Relaxed structures from a DFT study of Si substituting for Mo at the coincidence interface of tetragonal MoSi2(110) with N-terminated wurtzite AlN(000-1)

They can include metastable forms and reference structures, such as a clean host or a free molecule. Learned potentials proposed many of the starting structures, and made any amorphous part.

A periodic cell (Al36Mo26N36Si55), relaxed in r2SCAN with the first 30 atoms held:
153
Lattice="9.0347 0 0 4.4959 7.8367 0 1.1527 0.6486 26.192" pbc="T T T"
N 10.333 1.207 21.511
N 4.281 1.218 21.628
N 7.326 1.229 21.636
N 5.795 3.817 21.647
N 8.833 3.816 21.558
N 11.825 3.796 21.621
N 13.349 6.432 21.631
N 7.306 6.453 21.562
N 10.301 6.428 21.676
Al 10.304 2.911 22.219
Al 7.253 8.177 22.232
Al 4.296 2.95 22.343
Al 7.338 2.995 22.297
Al 8.756 5.531 22.294
Al 5.85 5.563 22.297
Al 11.84 5.551 22.33
Al 10.307 8.196 22.339
Al 13.354 8.193 22.272
Si 12.154 7.495 24.739
Mo 9.971 0.997 24.803
Si 7.702 2.291 24.816
Si 9.954 3.616 24.793
Mo 7.682 4.904 24.838
Si 5.426 6.222 24.814
Si 9.951 6.218 24.806
Si 7.698 7.517 24.796
Si 3.211 2.314 24.908
Si 5.39 3.575 24.898
Mo 12.213 4.898 24.947
Mo 5.437 1.001 24.951
Si 12.184 7.52 0.829
Si 0.874 0.969 0.887
Si 5.402 0.971 0.892
Mo 7.662 2.286 0.895
Si 5.412 3.598 0.89
Si 9.923 3.598 0.885
Si 3.129 4.896 0.888
Si 7.643 4.89 0.852
Mo 5.394 6.203 0.895
Mo 9.914 6.206 0.923
Si 7.658 7.51 0.887
Mo 3.142 2.283 0.962
Si 4.273 5.545 3.15
Si 8.786 5.543 3.147
Si 11.017 6.834 3.146
Mo 4.272 0.311 3.188
Mo 8.787 0.31 3.162
Si 2.019 1.621 3.168
Si 6.539 1.622 3.151
Si 4.259 2.92 3.176
Si 8.766 2.917 3.152
Mo 6.522 4.23 3.171
Mo 11.037 4.23 3.183
Si 6.504 6.833 3.16
Si 0.862 0.94 5.414
Si 5.375 0.941 5.43
Mo 7.644 2.246 5.427
Mo 3.131 2.26 5.447
Si 5.402 3.571 5.445
Si 9.905 3.567 5.408
Si 3.112 4.86 5.414
Si 7.623 4.86 5.432
Mo 5.378 6.181 5.426
Mo 9.89 6.167 5.446
Si 7.65 7.487 5.447
Si 12.154 7.482 5.407
Mo 4.245 0.29 7.743
Mo 8.771 0.271 7.662
Si 2.004 1.586 7.664
Si 6.506 1.588 7.694
Si 4.252 2.875 7.739
Si 8.736 2.893 7.678
Mo 6.493 4.201 7.684
Mo 11.019 4.185 7.702
Si 4.265 5.512 7.665
Si 8.749 5.512 7.728
Si 6.497 6.808 7.714
Si 10.997 6.813 7.681
Si 0.858 0.919 9.841
Si 3.177 4.769 9.796
Mo 7.642 2.239 9.851
Si 9.857 3.535 9.873
Mo 5.376 6.117 9.903
Mo 9.886 6.159 9.945
Si 12.1 7.499 9.889
Si 5.436 3.517 10.022
Mo 3.115 2.228 10.067
Si 7.666 7.393 10.052
Si 5.356 0.984 10.195
Si 7.627 4.832 10.163
Mo 8.824 0.396 12.019
Mo 11.881 5.825 11.968
Si 2.293 0.521 12.11
Si 7.988 2.843 12.215
Si 3.959 3.544 12.168
Si 9.274 5.194 12.216
Si 10.787 8.109 12.244
Si 10.495 3.065 12.288
Si 5.335 5.873 12.286
N 2.854 0.424 13.874
N 7.416 3.034 13.943
N 4.343 3.06 13.906
N 5.848 0.423 13.996
N 5.858 5.635 13.965
N 8.898 5.606 13.965
N 10.438 3.013 14.121
N 8.891 0.424 14.183
N 11.87 5.659 14.151
Al 4.341 1.309 14.549
Al 5.882 3.882 14.574
Al 7.384 6.508 14.557
Al 1.36 1.262 14.701
Al 7.379 1.282 14.661
Al 2.875 3.941 14.722
Al 8.9 3.886 14.709
Al 4.326 6.526 14.712
Al 10.375 6.517 14.679
N 4.343 1.276 16.46
N 7.338 1.276 16.546
N 5.853 3.871 16.469
N 7.351 6.486 16.457
N 1.352 1.262 16.567
N 2.851 3.884 16.582
N 8.857 3.876 16.558
N 4.343 6.479 16.584
N 10.345 6.502 16.56
Al 4.354 2.998 17.183
Al 7.338 3.003 17.197
Al 10.379 3.003 17.198
Al 5.849 5.607 17.172
Al 8.846 5.626 17.191
Al 11.858 5.627 17.226
Al 7.356 8.221 17.158
Al 10.331 8.24 17.199
Al 13.351 8.229 17.185
N 7.336 8.198 19.029
N 4.331 2.976 19.066
N 7.322 2.982 19.072
N 10.35 2.986 19.057
N 5.826 5.579 19.058
N 8.835 5.597 19.062
N 11.836 5.596 19.11
N 10.323 8.206 19.09
N 13.327 8.201 19.063
Al 1.318 1.231 19.653
Al 4.32 1.239 19.742
Al 7.337 1.24 19.747
Al 2.818 3.843 19.735
Al 5.821 3.846 19.749
Al 8.84 3.85 19.697
Al 4.32 6.461 19.74
Al 7.326 6.464 19.7
Al 10.327 6.463 19.775

A periodic cell (Al36Mo26N36Si55), relaxed in r2SCAN with the first 30 atoms held:
153
Lattice="9.0347 0 0 4.4959 7.8367 0 1.1527 0.6486 26.192" pbc="T T T"
N 10.333 1.207 21.511
N 4.281 1.218 21.628
N 7.326 1.229 21.636
N 5.795 3.817 21.647
N 8.833 3.816 21.558
N 11.825 3.796 21.621
N 13.349 6.432 21.631
N 7.306 6.453 21.562
N 10.301 6.428 21.676
Al 10.304 2.911 22.219
Al 7.253 8.177 22.232
Al 4.296 2.95 22.343
Al 7.338 2.995 22.297
Al 8.756 5.531 22.294
Al 5.85 5.563 22.297
Al 11.84 5.551 22.33
Al 10.307 8.196 22.339
Al 13.354 8.193 22.272
Si 12.154 7.495 24.739
Mo 9.971 0.997 24.803
Si 7.702 2.291 24.816
Si 9.954 3.616 24.793
Mo 7.682 4.904 24.838
Si 5.426 6.222 24.814
Si 9.951 6.218 24.806
Si 7.698 7.517 24.796
Si 3.211 2.314 24.908
Si 5.39 3.575 24.898
Mo 12.213 4.898 24.947
Mo 5.437 1.001 24.951
Si 12.201 7.552 0.83
Si 0.891 1.002 0.886
Si 5.419 1.004 0.887
Mo 7.681 2.319 0.896
Si 5.43 3.631 0.891
Si 9.939 3.631 0.888
Si 3.146 4.927 0.884
Si 7.66 4.922 0.851
Mo 5.414 6.236 0.894
Mo 9.935 6.239 0.924
Si 7.676 7.542 0.891
Mo 3.161 2.315 0.962
Si 4.307 5.609 3.148
Si 11.052 6.898 3.145
Mo 4.307 0.376 3.189
Mo 8.822 0.373 3.163
Si 2.053 1.685 3.168
Si 6.574 1.686 3.156
Si 4.294 2.983 3.171
Si 8.8 2.981 3.154
Mo 6.557 4.295 3.171
Mo 11.073 4.291 3.183
Si 8.821 5.606 3.15
Si 6.538 6.896 3.155
Si 0.917 1.039 5.409
Si 5.425 1.035 5.444
Mo 7.695 2.343 5.428
Si 5.452 3.664 5.433
Si 9.961 3.664 5.416
Si 3.168 4.957 5.407
Si 7.674 4.953 5.438
Mo 5.429 6.276 5.427
Mo 9.943 6.263 5.444
Si 7.701 7.582 5.434
Si 12.209 7.582 5.413
Mo 3.184 2.355 5.451
Mo 4.329 0.397 7.747
Mo 8.839 0.418 7.664
Si 2.075 1.711 7.685
Si 6.576 1.713 7.721
Si 4.323 3.006 7.73
Si 8.81 3.013 7.668
Mo 6.579 4.321 7.684
Mo 11.091 4.335 7.704
Si 4.333 5.631 7.677
Si 8.823 5.647 7.732
Si 6.566 6.936 7.688
Si 11.068 6.937 7.66
Si 9.897 3.762 9.808
Mo 5.433 6.286 9.844
Si 12.205 7.61 9.84
Si 0.961 1.028 9.895
Mo 7.702 2.414 9.911
Si 3.213 4.989 9.88
Mo 3.188 2.357 9.966
Si 7.638 5.002 10.01
Si 5.417 1.128 10.102
Si 5.459 3.691 10.109
Mo 9.95 6.292 10.052
Si 7.719 7.536 10.14
Mo 10.23 2.702 11.968
Mo 13.286 8.099 12.019
Si 10.778 7.984 12.149
Si 2.301 0.403 12.197
Si 3.856 3.354 12.195
Si 9.212 4.997 12.189
Si 5.121 5.609 12.187
Si 7.753 2.571 12.313
Si 11.672 5.494 12.299
N 4.212 2.909 13.94
N 5.702 5.471 13.918
N 8.769 5.455 13.922
N 7.255 8.089 13.949
N 10.245 8.081 13.914
N 7.248 2.862 13.998
N 11.722 5.495 14.13
N 10.277 2.842 14.15
N 13.269 8.072 14.185
Al 7.245 6.334 14.54
Al 4.252 1.149 14.553
Al 5.738 3.743 14.597
Al 1.239 1.116 14.696
Al 7.264 1.102 14.677
Al 2.705 3.738 14.719
Al 8.783 3.725 14.68
Al 4.222 6.359 14.721
Al 10.217 6.377 14.688
N 7.258 6.364 16.449
N 4.275 1.162 16.46
N 5.761 3.765 16.485
N 8.761 3.772 16.549
N 1.262 1.139 16.576
N 7.253 1.157 16.552
N 2.76 3.774 16.579
N 4.246 6.355 16.584
N 10.258 6.392 16.552
Al 7.276 8.11 17.145
Al 4.267 2.893 17.184
Al 7.256 2.898 17.194
Al 10.283 2.892 17.183
Al 5.766 5.499 17.182
Al 8.755 5.515 17.188
Al 11.769 5.511 17.233
Al 10.252 8.132 17.214
Al 13.272 8.114 17.19
N 10.302 2.925 19.049
N 7.294 8.139 19.021
N 4.284 2.917 19.066
N 7.276 2.921 19.072
N 5.779 5.523 19.065
N 8.789 5.539 19.06
N 11.788 5.536 19.112
N 10.279 8.144 19.097
N 13.281 8.137 19.067
Al 1.277 1.175 19.649
Al 4.278 1.184 19.741
Al 2.772 3.785 19.733
Al 5.779 3.791 19.749
Al 8.797 3.793 19.695
Al 4.276 6.405 19.745
Al 7.285 6.412 19.7
Al 7.296 1.186 19.75
Al 10.283 6.406 19.779

A periodic cell (Al36Mo26N36Si55), relaxed in r2SCAN with the first 30 atoms held:
153
Lattice="9.0347 0 0 4.4959 7.8367 0 1.1527 0.6486 26.192" pbc="T T T"
N 10.333 1.207 21.511
N 4.281 1.218 21.628
N 7.326 1.229 21.636
N 5.795 3.817 21.647
N 8.833 3.816 21.558
N 11.825 3.796 21.621
N 13.349 6.432 21.631
N 7.306 6.453 21.562
N 10.301 6.428 21.676
Al 10.304 2.911 22.219
Al 7.253 8.177 22.232
Al 4.296 2.95 22.343
Al 7.338 2.995 22.297
Al 8.756 5.531 22.294
Al 5.85 5.563 22.297
Al 11.84 5.551 22.33
Al 10.307 8.196 22.339
Al 13.354 8.193 22.272
Si 12.154 7.495 24.739
Mo 9.971 0.997 24.803
Si 7.702 2.291 24.816
Si 9.954 3.616 24.793
Mo 7.682 4.904 24.838
Si 5.426 6.222 24.814
Si 9.951 6.218 24.806
Si 7.698 7.517 24.796
Si 3.211 2.314 24.908
Si 5.39 3.575 24.898
Mo 12.213 4.898 24.947
Mo 5.437 1.001 24.951
Si 7.652 4.905 0.846
Si 12.192 7.534 0.824
Si 0.883 0.984 0.881
Si 5.411 0.987 0.885
Mo 7.672 2.3 0.888
Si 5.42 3.612 0.885
Si 9.93 3.613 0.881
Si 3.138 4.91 0.881
Mo 5.404 6.219 0.887
Mo 9.924 6.221 0.916
Si 7.666 7.525 0.884
Mo 3.151 2.298 0.956
Si 6.556 1.651 3.141
Si 8.785 2.946 3.14
Si 4.287 5.574 3.136
Si 8.805 5.572 3.141
Si 6.52 6.863 3.144
Si 11.036 6.865 3.136
Mo 4.289 0.341 3.175
Mo 8.804 0.338 3.152
Si 2.033 1.649 3.158
Si 4.275 2.947 3.165
Mo 6.539 4.26 3.158
Mo 11.055 4.258 3.168
Si 0.889 0.985 5.408
Si 5.401 0.983 5.419
Mo 3.153 2.302 5.431
Mo 7.671 2.292 5.405
Si 5.422 3.611 5.415
Si 9.935 3.61 5.395
Si 3.136 4.905 5.394
Si 7.653 4.905 5.412
Mo 5.402 6.222 5.404
Mo 9.92 6.212 5.426
Si 7.673 7.531 5.42
Si 12.181 7.528 5.406
Si 8.79 2.957 7.636
Mo 6.537 4.256 7.646
Si 4.281 5.555 7.631
Mo 4.288 0.338 7.708
Mo 8.805 0.339 7.652
Si 2.03 1.638 7.696
Si 6.554 1.641 7.675
Si 4.286 2.92 7.704
Mo 11.053 4.256 7.683
Si 8.787 5.592 7.699
Si 6.518 6.872 7.669
Si 11.04 6.876 7.694
Mo 7.679 2.39 9.803
Si 9.839 3.732 9.823
Si 3.227 4.786 9.813
Mo 5.392 6.124 9.793
Si 0.891 0.953 9.921
Si 12.179 7.558 9.924
Si 5.441 1.07 10.01
Mo 3.183 2.208 9.987
Si 5.448 3.565 9.982
Si 7.622 4.946 9.969
Mo 9.887 6.299 9.984
Si 7.635 7.437 9.99
Mo 10.061 2.594 11.951
Mo 12.064 5.913 11.951
Si 2.356 0.423 12.237
Si 3.705 3.46 12.154
Si 9.477 5.079 12.195
Si 5.545 6.076 12.237
Si 7.562 2.446 12.254
Si 10.743 8.086 12.259
Si 8.814 0.341 12.477
N 4.244 2.994 13.867
N 8.88 5.522 13.902
N 2.821 0.35 13.994
N 7.258 2.913 13.977
N 5.851 5.598 13.955
N 10.285 8.166 14.018
N 10.311 2.901 14.13
N 11.864 5.597 14.139
N 13.323 8.177 14.271
Al 4.301 1.263 14.586
Al 5.764 3.837 14.556
Al 8.809 3.785 14.626
Al 7.392 6.422 14.583
Al 2.746 3.851 14.666
Al 10.343 6.421 14.673
Al 1.326 1.22 14.772
Al 7.28 1.201 14.768
Al 4.311 6.408 14.764
N 4.315 1.231 16.487
N 5.793 3.829 16.461
N 8.79 3.824 16.522
N 7.325 6.429 16.479
N 1.308 1.198 16.62
N 7.296 1.215 16.607
N 2.794 3.829 16.554
N 4.311 6.422 16.618
N 10.31 6.444 16.558
Al 4.298 2.961 17.181
Al 7.288 2.968 17.197
Al 10.318 2.962 17.18
Al 5.824 5.553 17.19
Al 8.815 5.559 17.187
Al 11.818 5.562 17.225
Al 7.327 8.168 17.174
Al 10.284 8.176 17.228
Al 13.316 8.169 17.227
N 10.323 2.962 19.049
N 7.318 8.17 19.041
N 4.305 2.952 19.067
N 7.296 2.957 19.074
N 5.809 5.551 19.071
N 8.817 5.566 19.062
N 11.816 5.565 19.11
N 10.3 8.173 19.108
N 13.305 8.17 19.09
Al 1.3 1.209 19.653
Al 4.3 1.216 19.745
Al 2.792 3.816 19.733
Al 8.818 3.823 19.697
Al 4.3 6.431 19.746
Al 7.312 6.437 19.702
Al 7.315 1.216 19.752
Al 5.798 3.821 19.752
Al 10.308 6.431 19.779

A periodic cell (Al36Mo26N36Si55), relaxed in r2SCAN with the first 30 atoms held:
153
Lattice="9.0347 0 0 4.4959 7.8367 0 1.1527 0.6486 26.192" pbc="T T T"
N 10.333 1.207 21.511
N 4.281 1.218 21.628
N 7.326 1.229 21.636
N 5.795 3.817 21.647
N 8.833 3.816 21.558
N 11.825 3.796 21.621
N 13.349 6.432 21.631
N 7.306 6.453 21.562
N 10.301 6.428 21.676
Al 10.304 2.911 22.219
Al 7.253 8.177 22.232
Al 4.296 2.95 22.343
Al 7.338 2.995 22.297
Al 8.756 5.531 22.294
Al 5.85 5.563 22.297
Al 11.84 5.551 22.33
Al 10.307 8.196 22.339
Al 13.354 8.193 22.272
Si 12.154 7.495 24.739
Mo 9.971 0.997 24.803
Si 7.702 2.291 24.816
Si 9.954 3.616 24.793
Mo 7.682 4.904 24.838
Si 5.426 6.222 24.814
Si 9.951 6.218 24.806
Si 7.698 7.517 24.796
Si 3.211 2.314 24.908
Si 5.39 3.575 24.898
Mo 12.213 4.898 24.947
Mo 5.437 1.001 24.951
Si 7.659 4.895 0.842
Si 12.202 7.527 0.82
Si 0.891 0.974 0.879
Si 5.418 0.977 0.883
Mo 7.68 2.292 0.891
Si 5.429 3.603 0.879
Si 9.939 3.603 0.876
Si 3.147 4.9 0.877
Mo 5.413 6.21 0.891
Mo 9.933 6.213 0.916
Si 7.675 7.516 0.881
Mo 3.159 2.289 0.96
Si 6.572 1.634 3.142
Si 8.799 2.925 3.135
Si 4.309 5.559 3.133
Si 8.823 5.556 3.124
Si 6.538 6.848 3.144
Si 11.055 6.847 3.121
Mo 4.308 0.323 3.183
Mo 8.821 0.322 3.156
Si 2.051 1.63 3.156
Si 4.295 2.929 3.161
Mo 6.556 4.242 3.16
Mo 11.073 4.242 3.17
Si 0.91 0.955 5.409
Si 5.428 0.955 5.421
Mo 3.184 2.264 5.441
Mo 7.694 2.26 5.419
Si 5.458 3.594 5.428
Si 9.952 3.573 5.378
Si 3.172 4.882 5.374
Si 7.672 4.877 5.375
Mo 5.43 6.209 5.416
Mo 9.945 6.188 5.425
Si 7.699 7.504 5.434
Si 12.211 7.508 5.398
Mo 6.563 4.239 7.626
Mo 11.1 4.188 7.607
Si 4.326 5.528 7.635
Si 8.817 5.523 7.595
Si 11.068 6.816 7.638
Mo 8.814 0.301 7.692
Si 2.059 1.604 7.673
Si 6.575 1.632 7.702
Si 4.33 2.887 7.659
Si 8.81 2.916 7.654
Si 6.561 6.832 7.724
Mo 4.332 0.275 7.755
Si 9.737 3.987 9.731
Si 3.201 4.718 9.736
Si 5.455 3.617 9.821
Si 0.949 1.042 9.893
Mo 3.237 2.251 9.925
Mo 7.704 2.372 9.902
Mo 5.364 6.173 9.893
Si 12.184 7.636 9.911
Si 9.818 6.467 9.975
Si 7.631 7.509 10.123
Si 5.425 1.232 10.324
Si 7.453 4.905 10.633
Mo 11.636 5.821 11.815
Mo 10.259 2.885 11.896
Mo 8.842 0.374 12.049
Si 2.323 0.595 12.218
Si 3.654 3.437 12.202
Si 9.176 5.164 12.296
Si 5.152 5.866 12.304
Si 10.796 8.115 12.314
Si 7.841 2.632 12.355
N 2.797 0.381 13.95
N 4.222 3.031 13.907
N 5.777 0.397 14.024
N 7.275 2.977 14.01
N 5.727 5.592 13.963
N 8.771 5.563 14.013
N 10.296 2.977 14.146
N 11.75 5.622 14.102
N 8.808 0.362 14.221
Al 4.268 1.29 14.592
Al 5.749 3.847 14.591
Al 7.263 6.462 14.583
Al 7.304 1.23 14.732
Al 1.271 1.253 14.705
Al 8.803 3.833 14.718
Al 2.718 3.897 14.695
Al 4.203 6.469 14.733
Al 10.269 6.472 14.686
N 4.285 1.252 16.487
N 5.775 3.844 16.484
N 7.269 6.456 16.478
N 1.283 1.229 16.584
N 7.275 1.243 16.591
N 8.773 3.849 16.58
N 2.775 3.861 16.574
N 4.261 6.442 16.598
N 10.272 6.475 16.566
Al 4.276 2.98 17.189
Al 7.266 2.981 17.214
Al 10.305 2.977 17.191
Al 5.775 5.578 17.185
Al 8.773 5.597 17.195
Al 11.781 5.593 17.235
Al 7.289 8.195 17.164
Al 10.265 8.209 17.222
Al 13.295 8.194 17.202
N 7.301 8.184 19.036
N 4.291 2.963 19.072
N 7.282 2.968 19.087
N 10.313 2.971 19.057
N 5.787 5.565 19.069
N 8.797 5.584 19.069
N 11.796 5.58 19.118
N 10.287 8.189 19.106
N 13.292 8.182 19.077
Al 1.285 1.219 19.652
Al 4.286 1.227 19.743
Al 8.806 3.836 19.695
Al 11.815 3.828 19.735
Al 13.318 6.446 19.744
Al 7.291 6.451 19.7
Al 7.304 1.226 19.75
Al 5.784 3.833 19.753
Al 10.291 6.447 19.779

A slab (Al36Mo26N36Si55, net moment 2.2 μB), relaxed in r2SCAN with the first 30 atoms held:
153
Lattice="9.0347 0 0 4.4959 7.8367 0 0 0 37.78" pbc="T T F"
N 1.298 1.207 13.974
N 8.833 3.816 14.021
N 7.306 6.453 14.024
N 4.281 1.218 14.091
N 7.326 1.229 14.098
N 2.79 3.796 14.084
N 5.795 3.817 14.109
N 4.314 6.432 14.093
N 10.301 6.428 14.138
Al 2.757 0.34 14.695
Al 8.858 0.356 14.735
Al 10.304 2.911 14.682
Al 5.811 0.359 14.801
Al 4.296 2.95 14.805
Al 7.338 2.995 14.759
Al 8.756 5.531 14.757
Al 5.85 5.563 14.759
Al 11.84 5.551 14.793
Si 12.154 7.495 17.202
Mo 0.936 0.997 17.265
Si 7.702 2.291 17.278
Si 9.954 3.616 17.256
Mo 7.682 4.904 17.3
Si 5.426 6.222 17.276
Si 9.951 6.218 17.268
Si 7.698 7.517 17.259
Mo 5.437 1.001 17.413
Si 3.211 2.314 17.371
Si 5.39 3.575 17.36
Mo 3.178 4.898 17.41
Si 11.814 7.303 5.854
N 5.956 0.242 6.492
N 8.67 0.249 6.491
N 2.8 0.321 6.549
N 11.809 5.735 6.492
N 7.296 2.941 6.574
N 10.307 2.958 6.55
N 5.783 5.554 6.573
N 8.793 5.553 6.65
N 4.311 2.957 6.676
Al 1.291 1.208 6.933
Al 4.313 1.148 6.981
Al 8.785 3.802 7.016
Al 2.743 3.859 6.981
Al 7.27 6.417 7.015
Al 5.874 3.862 7.081
Al 7.314 1.374 7.294
Al 4.433 6.35 7.293
Al 10.18 6.357 7.316
N 1.255 1.187 8.937
N 4.347 1.199 8.946
N 2.804 3.862 8.946
N 5.801 3.82 9.05
N 8.809 3.825 9.035
N 7.302 6.426 9.033
N 7.31 1.199 9.12
N 4.279 6.433 9.12
N 10.324 6.44 9.133
Al 2.799 0.341 9.53
Al 10.324 2.946 9.53
Al 4.298 2.949 9.588
Al 5.796 0.348 9.718
Al 8.835 0.344 9.685
Al 7.31 2.976 9.659
Al 5.821 5.549 9.659
Al 8.782 5.547 9.656
Al 11.821 5.544 9.717
N 2.812 0.349 11.477
N 4.294 2.946 11.524
N 10.337 2.953 11.477
N 5.806 0.339 11.608
N 8.817 0.335 11.57
N 7.305 2.952 11.569
N 5.797 5.556 11.568
N 8.816 5.566 11.559
N 11.818 5.558 11.607
Al 1.308 1.216 12.082
Al 8.831 3.818 12.122
Al 7.307 6.45 12.125
Al 4.288 1.218 12.171
Al 7.32 1.22 12.197
Al 2.792 3.803 12.166
Al 5.795 3.816 12.174
Al 4.302 6.431 12.194
Al 10.303 6.428 12.225
Si 4.323 0.341 19.538
Si 8.851 0.348 19.479
Si 2.035 1.634 19.533
Si 6.562 1.638 19.539
Mo 8.827 2.95 19.545
Si 6.574 4.263 19.536
Si 11.087 4.262 19.537
Si 4.291 5.558 19.537
Si 8.803 5.553 19.501
Mo 6.556 6.869 19.544
Mo 4.304 2.947 19.615
Mo 11.078 6.871 19.569
Mo 0.923 0.99 21.812
Mo 5.444 0.991 21.831
Si 3.187 2.301 21.815
Si 7.712 2.303 21.797
Si 5.428 3.599 21.819
Si 9.94 3.599 21.8
Mo 3.174 4.91 21.828
Mo 7.694 4.91 21.816
Si 5.439 6.224 21.799
Si 9.958 6.222 21.795
Si 7.672 7.512 21.8
Si 12.191 7.516 21.792
Si 4.324 0.342 24.064
Si 8.846 0.344 24.066
Si 2.04 1.633 24.065
Si 6.56 1.64 24.067
Mo 8.833 2.946 24.078
Mo 4.303 2.956 24.088
Si 6.579 4.265 24.067
Si 11.091 4.263 24.064
Si 4.291 5.555 24.073
Si 8.806 5.555 24.072
Mo 6.552 6.872 24.073
Mo 11.075 6.863 24.081
Mo 5.433 0.994 26.317
Si 3.186 2.288 26.337
Si 7.704 2.316 26.331
Si 5.443 3.603 26.339
Si 9.954 3.594 26.336
Mo 7.693 4.899 26.319
Si 5.442 6.213 26.336
Si 9.95 6.215 26.338
Si 7.674 7.509 26.344
Si 12.186 7.516 26.318
Mo 0.914 0.985 26.351
Mo 3.188 4.903 26.369
Si 8.7 0.468 28.544
Mo 11.031 6.941 28.523
Si 4.354 0.298 28.622
Si 2.069 1.579 28.617
Si 6.534 1.671 28.555
Mo 4.296 2.913 28.579
Mo 8.881 3.002 28.562
Si 4.371 5.485 28.587
Si 8.823 5.566 28.576
Mo 6.568 6.789 28.551
Si 6.644 4.201 28.718
Si 11.092 4.301 28.668
Mo 4.203 6.986 30.559
Si 2.001 0.032 30.769
Si 8.857 1.62 30.778
Si 3.421 1.821 30.844
Mo 3.753 4.163 30.811
Si 6.067 5.409 30.811
Si 10.972 5.826 30.762
Si 10.299 3.466 30.893

A slab (Al36Mo27N36Si54, net moment 4.1 μB), relaxed in r2SCAN with the first 30 atoms held:
153
Lattice="9.0347 0 0 4.4959 7.8367 0 0 0 37.78" pbc="T T F"
N 1.298 1.207 13.974
N 8.833 3.816 14.021
N 7.306 6.453 14.024
N 4.281 1.218 14.091
N 7.326 1.229 14.098
N 2.79 3.796 14.084
N 5.795 3.817 14.109
N 4.314 6.432 14.093
N 10.301 6.428 14.138
Al 2.757 0.34 14.695
Al 8.858 0.356 14.735
Al 10.304 2.911 14.682
Al 5.811 0.359 14.801
Al 4.296 2.95 14.805
Al 7.338 2.995 14.759
Al 8.756 5.531 14.757
Al 5.85 5.563 14.759
Al 11.84 5.551 14.793
Si 12.154 7.495 17.202
Mo 0.936 0.997 17.265
Si 7.702 2.291 17.278
Si 9.954 3.616 17.256
Mo 7.682 4.904 17.3
Si 5.426 6.222 17.276
Si 9.951 6.218 17.268
Si 7.698 7.517 17.259
Mo 5.437 1.001 17.413
Si 3.211 2.314 17.371
Si 5.39 3.575 17.36
Mo 3.178 4.898 17.41
N 2.804 0.338 6.503
N 7.313 2.95 6.501
N 11.822 5.565 6.498
N 5.815 0.339 6.749
N 4.3 2.952 6.748
N 8.823 0.338 6.757
N 10.326 2.951 6.756
N 5.796 5.562 6.751
N 8.813 5.564 6.755
Al 1.368 1.168 7.096
Al 4.239 1.17 7.098
Al 7.317 1.295 7.106
Al 5.879 3.78 7.1
Al 8.745 3.781 7.101
Al 2.797 3.91 7.102
Al 4.219 6.392 7.108
Al 10.392 6.396 7.109
Al 7.303 6.517 7.097
N 1.291 1.211 9.039
N 4.319 1.214 9.039
N 7.315 1.209 9.046
N 2.801 3.827 9.042
N 5.805 3.824 9.04
N 8.817 3.826 9.04
N 4.293 6.432 9.047
N 7.305 6.429 9.037
N 10.32 6.439 9.047
Al 2.809 0.339 9.615
Al 8.819 0.336 9.634
Al 4.304 2.952 9.642
Al 7.31 2.951 9.638
Al 10.328 2.956 9.621
Al 5.799 5.561 9.64
Al 8.817 5.567 9.637
Al 5.815 0.338 9.659
Al 11.822 5.565 9.657
N 2.812 0.34 11.522
N 8.813 0.332 11.546
N 10.33 2.957 11.526
N 8.819 5.569 11.546
N 5.814 0.336 11.583
N 4.303 2.951 11.559
N 7.306 2.951 11.554
N 5.797 5.557 11.556
N 11.819 5.565 11.58
Al 1.296 1.209 12.087
Al 8.822 3.825 12.13
Al 7.309 6.439 12.132
Al 4.303 1.213 12.171
Al 7.32 1.215 12.182
Al 2.796 3.818 12.166
Al 5.803 3.821 12.177
Al 4.298 6.434 12.18
Al 10.311 6.433 12.21
Si 4.323 0.34 19.538
Si 8.851 0.348 19.478
Si 2.035 1.633 19.532
Si 6.562 1.638 19.538
Mo 8.826 2.95 19.544
Si 6.575 4.263 19.535
Si 11.087 4.262 19.536
Si 4.292 5.558 19.536
Si 8.802 5.553 19.501
Mo 6.556 6.869 19.544
Mo 4.304 2.948 19.615
Mo 11.077 6.871 19.569
Mo 0.922 0.989 21.811
Mo 5.442 0.99 21.831
Si 3.186 2.3 21.811
Si 7.711 2.302 21.796
Si 5.43 3.6 21.816
Si 9.94 3.598 21.798
Mo 3.174 4.911 21.829
Mo 7.695 4.91 21.818
Si 5.442 6.225 21.801
Si 9.958 6.222 21.794
Si 7.671 7.512 21.803
Si 12.189 7.514 21.791
Si 4.325 0.342 24.076
Si 8.841 0.338 24.058
Si 2.04 1.632 24.058
Si 6.558 1.635 24.066
Mo 8.83 2.944 24.079
Mo 4.308 2.954 24.078
Si 6.584 4.269 24.073
Si 11.09 4.263 24.06
Si 4.292 5.56 24.07
Si 8.809 5.559 24.071
Mo 6.555 6.872 24.085
Mo 11.072 6.865 24.081
Mo 0.923 0.973 26.341
Mo 5.439 0.992 26.335
Si 3.183 2.296 26.302
Si 7.702 2.297 26.323
Si 5.442 3.606 26.305
Si 9.939 3.595 26.328
Mo 3.183 4.907 26.349
Mo 7.69 4.915 26.337
Si 12.193 7.518 26.321
Si 5.455 6.215 26.363
Si 9.947 6.219 26.358
Si 7.673 7.507 26.385
Si 2.06 1.657 28.529
Mo 4.273 2.948 28.524
Mo 8.842 2.963 28.525
Mo 11.082 6.908 28.538
Si 4.381 0.254 28.645
Si 8.839 0.398 28.584
Si 6.503 1.732 28.597
Si 6.641 4.214 28.607
Si 11.014 4.326 28.574
Si 4.333 5.454 28.564
Si 8.818 5.567 28.731
Mo 6.56 6.835 28.669
Si 7.5 1.204 30.648
Si 3.532 1.264 30.615
Mo 4.069 6.727 30.611
Mo 1.003 1.329 30.729
Mo 3.291 3.772 30.67
Si 9.702 3.781 30.829
Si 5.719 4.833 30.774
Si 10.808 5.865 30.837
Si 6.578 6.974 31.291
